Relaxed structures: amorphous Y0.5Zr0.5O1.07N0.46 on 4H-SiC

The learned potential PET-MAD made the insulator by melting and quenching. DFT then relaxed each cell, the stacks only partly.

A periodic stack with two interfaces, and hydrogen caps where the channel is cut (C120H24N21O47Si120Y19Zr19), relaxed in r2SCAN:
370
Lattice="9.2284 5.328 0 -9.2284 5.328 0 0 0 44.8288" pbc="T T T"
Si -0.011 0.01 0.047
Si 1.481 2.644 0.01
Si 6.143 5.355 0.001
Si 4.605 7.98 0.035
Si -1.566 2.653 0.07
Si -0.015 5.339 0.331
C 0.002 7.134 0.539
C 3.046 1.796 0.613
C -4.627 4.443 0.604
C -1.555 4.448 0.647
C 1.527 4.434 0.624
C 7.676 4.444 0.624
C 4.602 4.463 0.622
C -3.092 7.119 0.576
C 3.062 7.093 0.608
C 1.528 9.768 0.621
C -0.027 1.78 0.668
C 6.134 7.112 0.672
Si -0.003 1.77 2.534
Si 3.07 1.774 2.499
Si -4.62 4.444 2.494
Si 1.543 4.434 2.549
Si 4.617 4.447 2.505
Si 7.683 4.437 2.502
Si -3.082 7.11 2.478
Si 0 7.119 2.516
Si 3.077 7.104 2.501
Si 6.149 7.099 2.533
Si 1.541 9.765 2.5
Si -1.547 4.439 2.555
C -1.538 0.888 3.142
C 1.538 0.888 3.142
C -6.152 3.552 3.142
C -3.076 3.552 3.142
C 0 3.552 3.142
C 3.076 3.552 3.142
C 6.152 3.552 3.142
C -4.614 6.216 3.142
C -1.538 6.216 3.142
C 1.538 6.216 3.142
C 4.614 6.216 3.142
C 0 8.88 3.142
Si -1.538 0.888 5.036
Si 1.538 0.888 5.036
Si -6.152 3.552 5.036
Si -3.076 3.552 5.036
Si 0 3.552 5.036
Si 3.076 3.552 5.036
Si 6.152 3.552 5.036
Si -4.614 6.216 5.036
Si -1.538 6.216 5.036
Si 1.538 6.216 5.036
Si 4.614 6.216 5.036
Si 0 8.88 5.036
C -3.076 1.776 5.666
C 0 1.776 5.666
C 3.076 1.776 5.666
C -7.69 4.44 5.666
C -4.614 4.44 5.666
C -1.538 4.44 5.666
C 1.538 4.44 5.666
C 4.614 4.44 5.666
C 7.69 4.44 5.666
C -3.076 7.104 5.666
C 0 7.104 5.666
C 3.076 7.104 5.666
Si -3.076 1.776 7.554
Si 0 1.776 7.554
Si 3.076 1.776 7.554
Si -7.69 4.44 7.554
Si -4.614 4.44 7.554
Si -1.538 4.44 7.554
Si 1.538 4.44 7.554
Si 4.614 4.44 7.554
Si 7.69 4.44 7.554
Si -3.076 7.104 7.554
Si 0 7.104 7.554
Si 3.076 7.104 7.554
C 0 0 8.178
C -4.614 2.664 8.178
C -1.538 2.664 8.178
C 1.538 2.664 8.178
C 4.614 2.664 8.178
C -6.152 5.328 8.178
C -3.076 5.328 8.178
C 0 5.328 8.178
C 3.076 5.328 8.178
C 6.152 5.328 8.178
C -1.538 7.992 8.178
C 1.538 7.992 8.178
Si 0 0 10.071
Si -4.614 2.664 10.071
Si -1.538 2.664 10.071
Si 1.538 2.664 10.071
Si 4.614 2.664 10.071
Si -6.152 5.328 10.071
Si -3.076 5.328 10.071
Si 0 5.328 10.071
Si 3.076 5.328 10.071
Si 6.152 5.328 10.071
Si -1.538 7.992 10.071
Si 1.538 7.992 10.071
C -3.076 1.776 10.702
C 0 1.776 10.702
C 3.076 1.776 10.702
C -7.69 4.44 10.702
C -4.614 4.44 10.702
C -1.538 4.44 10.702
C 1.538 4.44 10.702
C 4.614 4.44 10.702
C 7.69 4.44 10.702
C -3.076 7.104 10.702
C 0 7.104 10.702
C 3.076 7.104 10.702
H -3.076 1.776 11.772
H 0 1.776 11.772
H 3.076 1.776 11.772
H -7.69 4.44 11.772
H -4.614 4.44 11.772
H -1.538 4.44 11.772
H 1.538 4.44 11.772
H 4.614 4.44 11.772
H 7.69 4.44 11.772
H -3.076 7.104 11.772
H 0 7.104 11.772
H 3.076 7.104 11.772
H -3.076 1.776 15.632
H 0 1.776 15.632
H 3.076 1.776 15.632
H -7.69 4.44 15.632
H -4.614 4.44 15.632
H -1.538 4.44 15.632
H 1.538 4.44 15.632
H 4.614 4.44 15.632
H 7.69 4.44 15.632
H -3.076 7.104 15.632
H 0 7.104 15.632
H 3.076 7.104 15.632
C -3.076 1.776 16.702
C 0 1.776 16.702
C 3.076 1.776 16.702
C -7.69 4.44 16.702
C -4.614 4.44 16.702
C -1.538 4.44 16.702
C 1.538 4.44 16.702
C 4.614 4.44 16.702
C 7.69 4.44 16.702
C -3.076 7.104 16.702
C 0 7.104 16.702
C 3.076 7.104 16.702
Si 0 0 17.333
Si -4.614 2.664 17.333
Si -1.538 2.664 17.333
Si 1.538 2.664 17.333
Si 4.614 2.664 17.333
Si -6.152 5.328 17.333
Si -3.076 5.328 17.333
Si 0 5.328 17.333
Si 3.076 5.328 17.333
Si 6.152 5.328 17.333
Si -1.538 7.992 17.333
Si 1.538 7.992 17.333
C 0 0 19.227
C -4.614 2.664 19.227
C -1.538 2.664 19.227
C 1.538 2.664 19.227
C 4.614 2.664 19.227
C -6.152 5.328 19.227
C -3.076 5.328 19.227
C 0 5.328 19.227
C 3.076 5.328 19.227
C 6.152 5.328 19.227
C -1.538 7.992 19.227
C 1.538 7.992 19.227
Si -3.076 1.776 19.85
Si 0 1.776 19.85
Si 3.076 1.776 19.85
Si -7.69 4.44 19.85
Si -4.614 4.44 19.85
Si -1.538 4.44 19.85
Si 1.538 4.44 19.85
Si 4.614 4.44 19.85
Si 7.69 4.44 19.85
Si -3.076 7.104 19.85
Si 0 7.104 19.85
Si 3.076 7.104 19.85
C -3.076 1.776 21.738
C 0 1.776 21.738
C 3.076 1.776 21.738
C -7.69 4.44 21.738
C -4.614 4.44 21.738
C -1.538 4.44 21.738
C 1.538 4.44 21.738
C 4.614 4.44 21.738
C 7.69 4.44 21.738
C -3.076 7.104 21.738
C 0 7.104 21.738
C 3.076 7.104 21.738
Si -1.538 0.888 22.369
Si 1.538 0.888 22.369
Si -6.152 3.552 22.369
Si -3.076 3.552 22.369
Si 0 3.552 22.369
Si 3.076 3.552 22.369
Si 6.152 3.552 22.369
Si -4.614 6.216 22.369
Si -1.538 6.216 22.369
Si 1.538 6.216 22.369
Si 4.614 6.216 22.369
Si 0 8.88 22.369
C -1.538 0.888 24.262
C 1.538 0.888 24.262
C -6.152 3.552 24.262
C -3.076 3.552 24.262
C 0 3.552 24.262
C 3.076 3.552 24.262
C 6.152 3.552 24.262
C -4.614 6.216 24.262
C -1.538 6.216 24.262
C 1.538 6.216 24.262
C 4.614 6.216 24.262
C 0 8.88 24.262
Si -0.001 1.778 24.916
Si 3.07 1.773 24.913
Si -7.686 4.437 24.908
Si -4.606 4.433 24.899
Si -1.536 4.442 24.876
Si 1.54 4.431 24.911
Si 4.618 4.442 24.883
Si -3.074 7.105 24.875
Si 0.012 7.098 24.891
Si 3.076 7.101 24.886
Si 6.146 7.096 24.881
Si -1.529 9.768 24.882
C -1.535 4.45 26.74
C -0.02 1.785 26.83
C -7.661 4.427 26.806
C -4.572 4.413 26.796
C 1.554 4.415 26.81
C 4.639 4.442 26.759
C -6.15 7.088 26.814
C -3.06 7.114 26.759
C 0.035 7.081 26.781
C 3.08 7.091 26.768
C 6.138 7.076 26.751
C -1.496 9.758 26.757
Si -1.495 7.981 27.322
Si -1.608 2.689 27.361
Si 4.625 2.671 27.358
Si -9.196 5.327 27.435
Si -3.045 5.347 27.367
Si 0 5.296 27.427
Si 3.103 5.32 27.387
Si 6.199 5.31 27.401
Si 4.614 7.944 27.404
Si 1.568 7.969 27.427
Si 1.531 2.637 27.522
Si -6.095 5.3 27.451
O 4.631 2.739 28.995
O -1.871 2.803 28.967
O -2.98 5.471 29.03
O -1.393 7.956 28.982
N 6.315 5.213 29.111
N -0.045 5.259 29.141
N 3.16 5.338 29.131
O 4.53 7.868 29.058
O 1.673 7.972 29.1
N -5.974 5.205 29.156
N -9.156 5.305 29.178
N 1.493 2.622 29.267
Zr 1.589 4.535 30.106
Zr -7.476 4.425 30.248
Zr -1.423 9.656 30.205
Y -0.529 2.037 30.312
Zr 4.826 4.482 30.283
Y -1.447 6.293 30.333
Y -3.886 4.045 30.38
Y -5.836 7.021 30.432
Zr 3.163 7.052 30.63
O -2.928 8.564 31.236
O 3.12 3.594 31.454
N -5.876 3.506 31.584
N 4.563 5.973 31.648
O 0.164 8.866 31.595
O -2.013 3.318 31.744
O 7.805 5.828 31.685
O -7.423 5.921 31.717
N 1.587 6.03 31.724
O -4.261 6.02 31.88
O -1.215 6.129 32.703
Y 5.954 7.033 32.982
Zr 0.5 7.256 33.003
Y -5.833 5.073 33.131
Y -2.98 7.592 33.124
Y 3.102 4.744 33.332
Zr -0.283 10.418 33.289
Y -1.18 4.119 33.702
N -1.099 8.739 33.979
O 4.668 3.265 34.208
O -3.468 3.771 34.154
O 1.005 3.853 34.156
O -1.441 1.235 34.253
O -7.721 4.942 34.291
O 4.407 6.318 34.432
N 1.257 6.906 34.883
O -5.356 6.038 35.365
Zr 3.065 6.834 35.848
O -1.083 4.252 35.936
Zr -3.969 4.608 35.907
N -2.764 6.412 36.137
Zr -4.218 7.963 36.149
Y -0.529 8.115 36.096
Zr 1.037 3.879 36.186
O -5.866 3.574 36.253
O 2.962 4.622 36.28
Zr -7.209 5.371 36.296
Y 7.116 5.856 36.263
O 1.441 2.008 36.676
O 0.132 10.116 36.703
N -2.638 9.131 36.891
O 5.174 6.563 37.268
Zr -1.661 5.336 37.681
O -1.254 1.626 37.868
N 2.386 6.727 37.874
N -3.564 4.292 37.951
O 0.294 4.613 38.125
N 4.547 2.633 38.212
N -0.746 7.175 38.254
N -6.69 5.298 38.417
Y 3.976 5.104 38.476
Y 3.393 8.556 38.689
Y 0.62 1.219 38.819
Zr -2.519 8.22 38.754
Y -2.9 2.324 38.928
Zr -4.886 6.153 39.156
Zr 1.011 6.339 39.159
O -2.844 6.332 39.711
O 4.681 6.684 39.99
O 2.471 5.131 40.313
O 1.834 7.945 40.338
O 1.085 2.607 40.508
O 6.333 3.76 40.551
N -0.248 0.198 40.74
O -4.882 4.036 40.72
O -1.831 2.951 40.771
O -5.366 6.973 40.866
Y 2.802 3.36 41.705
Y -7.443 4.492 41.677
Y 3.238 6.814 41.674
Zr -0.253 1.994 41.806
Y -3.317 7.057 41.871
Zr -3.334 3.615 42.008
Zr 7.516 4.526 42.007
N -1.564 8.118 42.994
N -2.997 5.233 43.08
O 1.732 8.065 43.109
O -0.03 0.11 43.226
O 1.291 2.703 43.201
O 4.495 2.782 43.192
O 2.964 5.216 43.169
O -6.246 5.372 43.184
O 6.203 5.449 43.194
O 4.648 7.865 43.21
O -1.645 2.692 43.276
Si -1.567 8.022 44.695
Si 1.581 8.021 44.738
Si 4.578 2.697 44.811
Si -6.173 5.346 44.783
Si -3.094 5.339 44.77
Si 3.069 5.321 44.798

A periodic stack with two interfaces, and hydrogen caps where the channel is cut (C120H24N21O47Si120Y19Zr19), relaxed in r2SCAN:
370
Lattice="9.2284 5.328 0 -9.2284 5.328 0 0 0 44.8637" pbc="T T T"
Si -4.564 2.686 0.013
Si 4.599 2.672 0.015
Si -6.091 5.324 0.007
Si -1.601 8.001 0.04
Si 1.635 8.019 0.04
Si -1.535 2.676 0.065
Si -3.085 5.315 0.051
C -3.053 1.766 0.635
C 0.008 1.752 0.566
C 3.074 1.783 0.617
C 4.62 4.444 0.613
C 7.671 4.44 0.618
C -7.664 4.458 0.614
C -1.515 4.466 0.62
C 1.536 4.454 0.57
C -3.104 7.093 0.647
C 0.015 7.15 0.563
C 3.123 7.095 0.644
C -4.596 4.439 0.681
Si 0.004 1.766 2.489
Si 3.073 1.778 2.509
Si -7.688 4.446 2.505
Si -4.612 4.438 2.537
Si -1.531 4.446 2.512
Si 1.535 4.441 2.486
Si 4.616 4.441 2.507
Si 7.688 4.444 2.506
Si -3.085 7.101 2.53
Si 0.004 7.111 2.494
Si 3.087 7.101 2.522
Si 6.156 7.098 2.517
C -1.538 0.888 3.142
C 1.538 0.888 3.142
C -6.152 3.552 3.142
C -3.076 3.552 3.142
C 0 3.552 3.142
C 3.076 3.552 3.142
C 6.152 3.552 3.142
C -4.614 6.216 3.142
C -1.538 6.216 3.142
C 1.538 6.216 3.142
C 4.614 6.216 3.142
C 0 8.88 3.142
Si -1.538 0.888 5.036
Si 1.538 0.888 5.036
Si -6.152 3.552 5.036
Si -3.076 3.552 5.036
Si 0 3.552 5.036
Si 3.076 3.552 5.036
Si 6.152 3.552 5.036
Si -4.614 6.216 5.036
Si -1.538 6.216 5.036
Si 1.538 6.216 5.036
Si 4.614 6.216 5.036
Si 0 8.88 5.036
C -3.076 1.776 5.666
C 0 1.776 5.666
C 3.076 1.776 5.666
C -7.69 4.44 5.666
C -4.614 4.44 5.666
C -1.538 4.44 5.666
C 1.538 4.44 5.666
C 4.614 4.44 5.666
C 7.69 4.44 5.666
C -3.076 7.104 5.666
C 0 7.104 5.666
C 3.076 7.104 5.666
Si -3.076 1.776 7.554
Si 0 1.776 7.554
Si 3.076 1.776 7.554
Si -7.69 4.44 7.554
Si -4.614 4.44 7.554
Si -1.538 4.44 7.554
Si 1.538 4.44 7.554
Si 4.614 4.44 7.554
Si 7.69 4.44 7.554
Si -3.076 7.104 7.554
Si 0 7.104 7.554
Si 3.076 7.104 7.554
C 0 0 8.178
C -4.614 2.664 8.178
C -1.538 2.664 8.178
C 1.538 2.664 8.178
C 4.614 2.664 8.178
C -6.152 5.328 8.178
C -3.076 5.328 8.178
C 0 5.328 8.178
C 3.076 5.328 8.178
C 6.152 5.328 8.178
C -1.538 7.992 8.178
C 1.538 7.992 8.178
Si 0 0 10.071
Si -4.614 2.664 10.071
Si -1.538 2.664 10.071
Si 1.538 2.664 10.071
Si 4.614 2.664 10.071
Si -6.152 5.328 10.071
Si -3.076 5.328 10.071
Si 0 5.328 10.071
Si 3.076 5.328 10.071
Si 6.152 5.328 10.071
Si -1.538 7.992 10.071
Si 1.538 7.992 10.071
C -3.076 1.776 10.702
C 0 1.776 10.702
C 3.076 1.776 10.702
C -7.69 4.44 10.702
C -4.614 4.44 10.702
C -1.538 4.44 10.702
C 1.538 4.44 10.702
C 4.614 4.44 10.702
C 7.69 4.44 10.702
C -3.076 7.104 10.702
C 0 7.104 10.702
C 3.076 7.104 10.702
H -3.076 1.776 11.772
H 0 1.776 11.772
H 3.076 1.776 11.772
H -7.69 4.44 11.772
H -4.614 4.44 11.772
H -1.538 4.44 11.772
H 1.538 4.44 11.772
H 4.614 4.44 11.772
H 7.69 4.44 11.772
H -3.076 7.104 11.772
H 0 7.104 11.772
H 3.076 7.104 11.772
H -3.076 1.776 15.632
H 0 1.776 15.632
H 3.076 1.776 15.632
H -7.69 4.44 15.632
H -4.614 4.44 15.632
H -1.538 4.44 15.632
H 1.538 4.44 15.632
H 4.614 4.44 15.632
H 7.69 4.44 15.632
H -3.076 7.104 15.632
H 0 7.104 15.632
H 3.076 7.104 15.632
C -3.076 1.776 16.702
C 0 1.776 16.702
C 3.076 1.776 16.702
C -7.69 4.44 16.702
C -4.614 4.44 16.702
C -1.538 4.44 16.702
C 1.538 4.44 16.702
C 4.614 4.44 16.702
C 7.69 4.44 16.702
C -3.076 7.104 16.702
C 0 7.104 16.702
C 3.076 7.104 16.702
Si 0 0 17.333
Si -4.614 2.664 17.333
Si -1.538 2.664 17.333
Si 1.538 2.664 17.333
Si 4.614 2.664 17.333
Si -6.152 5.328 17.333
Si -3.076 5.328 17.333
Si 0 5.328 17.333
Si 3.076 5.328 17.333
Si 6.152 5.328 17.333
Si -1.538 7.992 17.333
Si 1.538 7.992 17.333
C 0 0 19.227
C -4.614 2.664 19.227
C -1.538 2.664 19.227
C 1.538 2.664 19.227
C 4.614 2.664 19.227
C -6.152 5.328 19.227
C -3.076 5.328 19.227
C 0 5.328 19.227
C 3.076 5.328 19.227
C 6.152 5.328 19.227
C -1.538 7.992 19.227
C 1.538 7.992 19.227
Si -3.076 1.776 19.85
Si 0 1.776 19.85
Si 3.076 1.776 19.85
Si -7.69 4.44 19.85
Si -4.614 4.44 19.85
Si -1.538 4.44 19.85
Si 1.538 4.44 19.85
Si 4.614 4.44 19.85
Si 7.69 4.44 19.85
Si -3.076 7.104 19.85
Si 0 7.104 19.85
Si 3.076 7.104 19.85
C -3.076 1.776 21.738
C 0 1.776 21.738
C 3.076 1.776 21.738
C -7.69 4.44 21.738
C -4.614 4.44 21.738
C -1.538 4.44 21.738
C 1.538 4.44 21.738
C 4.614 4.44 21.738
C 7.69 4.44 21.738
C -3.076 7.104 21.738
C 0 7.104 21.738
C 3.076 7.104 21.738
Si -1.538 0.888 22.369
Si 1.538 0.888 22.369
Si -6.152 3.552 22.369
Si -3.076 3.552 22.369
Si 0 3.552 22.369
Si 3.076 3.552 22.369
Si 6.152 3.552 22.369
Si -4.614 6.216 22.369
Si -1.538 6.216 22.369
Si 1.538 6.216 22.369
Si 4.614 6.216 22.369
Si 0 8.88 22.369
C -1.538 0.888 24.262
C 1.538 0.888 24.262
C -6.152 3.552 24.262
C -3.076 3.552 24.262
C 0 3.552 24.262
C 3.076 3.552 24.262
C 6.152 3.552 24.262
C -4.614 6.216 24.262
C -1.538 6.216 24.262
C 1.538 6.216 24.262
C 4.614 6.216 24.262
C 0 8.88 24.262
Si 0.001 1.768 24.9
Si 3.077 1.78 24.887
Si -4.612 4.436 24.885
Si -1.544 4.437 24.903
Si 1.534 4.44 24.882
Si 4.608 4.437 24.876
Si -3.075 7.106 24.905
Si 0.001 7.106 24.917
Si 3.074 7.106 24.892
Si 6.152 7.098 24.87
Si -1.532 9.764 24.912
Si 1.525 9.758 24.911
C 6.152 7.08 26.729
C 0.003 1.763 26.793
C 3.073 1.783 26.775
C -4.621 4.429 26.77
C -1.568 4.424 26.817
C 1.522 4.442 26.755
C 4.588 4.432 26.757
C -3.083 7.109 26.824
C -0.009 7.099 26.823
C 3.08 7.102 26.781
C 1.511 9.742 26.819
C -1.538 9.753 26.817
Si -6.17 5.321 27.33
Si 3.052 5.328 27.344
Si -1.555 2.616 27.366
Si 1.529 2.684 27.409
Si 4.598 2.68 27.398
Si -3.114 5.329 27.414
Si -0.011 5.311 27.428
Si 6.13 5.313 27.373
Si 4.645 7.962 27.39
Si 9.214 5.329 27.497
Si -1.541 7.984 27.481
Si 1.551 7.951 27.489
O -1.607 2.502 29.015
O -4.496 2.628 29.009
O 1.565 2.705 29.029
O -6.194 5.331 28.96
O 3.004 5.335 29.016
O 4.633 2.782 29.084
N 0.019 5.261 29.136
N 6.045 5.307 29.072
O -3.158 5.396 29.093
O -1.512 7.992 29.159
N 9.183 5.326 29.285
N 1.597 7.849 29.263
Y 1.795 1.129 30.348
Y -5.722 3.673 30.316
Y -1.549 4.321 30.299
Zr 4.55 4.71 30.315
Zr 1.405 5.946 30.328
Zr 7.361 6.154 30.327
Zr 0.026 8.823 30.315
Zr -3.703 6.888 30.565
O -5.171 5.767 31.248
O -7.586 4.384 31.559
O 2.891 5.198 31.599
N -1.596 2.414 31.732
O -2.291 6.059 31.701
O -1.257 9.692 31.707
N 5.661 5.795 31.759
N 4.886 3.157 31.898
O 0.628 7.293 31.893
O 0.114 4.676 31.978
N 1.822 2.204 32.46
O 3.802 8.415 32.454
Zr -0.116 2.952 32.88
Zr 6.458 4.224 32.929
Zr 3.007 3.731 32.972
Y -3.442 2.167 33.211
Zr 1.877 8.312 33.226
Y -5.882 5.842 33.294
Y -1.097 6.066 33.529
O -1.495 3.749 34.133
O -7.617 4.764 34.221
O 6.656 5.724 34.314
O -2.405 7.864 34.428
O 3.674 2.453 34.543
O 2.078 4.615 34.641
O 0.495 7.334 34.702
O 3.27 7.759 34.874
N -4.475 5.294 34.985
Zr -3.982 7.122 35.794
Zr -8.36 5.391 36.019
O -1.524 5.62 35.952
Zr 2.354 3.121 36.143
Y 2.115 6.418 36.093
N 0.456 2.192 36.235
Zr -1.382 3.498 36.182
Zr -5.173 3.885 36.243
O 5.07 4.255 36.283
N -3.03 2.312 36.434
Zr 6.572 5.506 36.4
Zr -0.89 7.665 36.355
N -0.786 9.794 36.766
N -6.97 4.589 37.175
N -5.549 7.41 37.281
O 2.414 4.585 37.523
O -2.709 7.501 37.477
N 0.423 7.046 37.724
O 3.491 7.179 37.78
N -4.153 4.418 38.047
O -1.013 3.898 38.156
Y 4.624 3.882 38.513
O 6.087 5.68 38.464
Zr 5.231 7.601 38.537
Y -2.294 5.576 38.553
Y -5.853 5.843 38.784
Y 0.509 9.076 39.009
Y 0.164 2.342 39.144
Y 1.745 5.814 39.227
N -7.937 5.806 39.813
O 3.655 5.281 40.257
O -4.795 7.662 40.276
O 1.159 3.907 40.38
O -4.224 2.689 40.511
O 1.558 7.626 40.478
O -1.158 8.861 40.568
O -2.578 5.3 40.679
O -1.257 2.327 40.798
Y 7.543 5.46 41.644
Y 3.267 3.688 41.766
Y -3.232 7.015 41.887
Y 3.416 7.105 41.868
Zr -3.079 3.575 41.984
Zr 0.031 3.691 42.126
Y -7.548 5.875 42.069
Y 0.058 7.776 42.18
N 1.524 2.667 43.031
N -0.017 5.473 43.006
N -0.052 10.383 43.045
O 4.567 2.677 43.219
N -4.394 2.765 43.186
O -5.952 5.335 43.247
O 3.154 5.348 43.194
O 6.126 5.328 43.168
O -1.544 2.796 43.25
O -3.12 5.288 43.254
O -1.8 7.944 43.261
O 1.857 8.009 43.263
Si 1.547 2.663 44.809
Si 6.146 5.33 44.809
Si 0.009 5.381 44.755
Si -0.015 10.59 44.772
Si 3.096 5.334 44.855
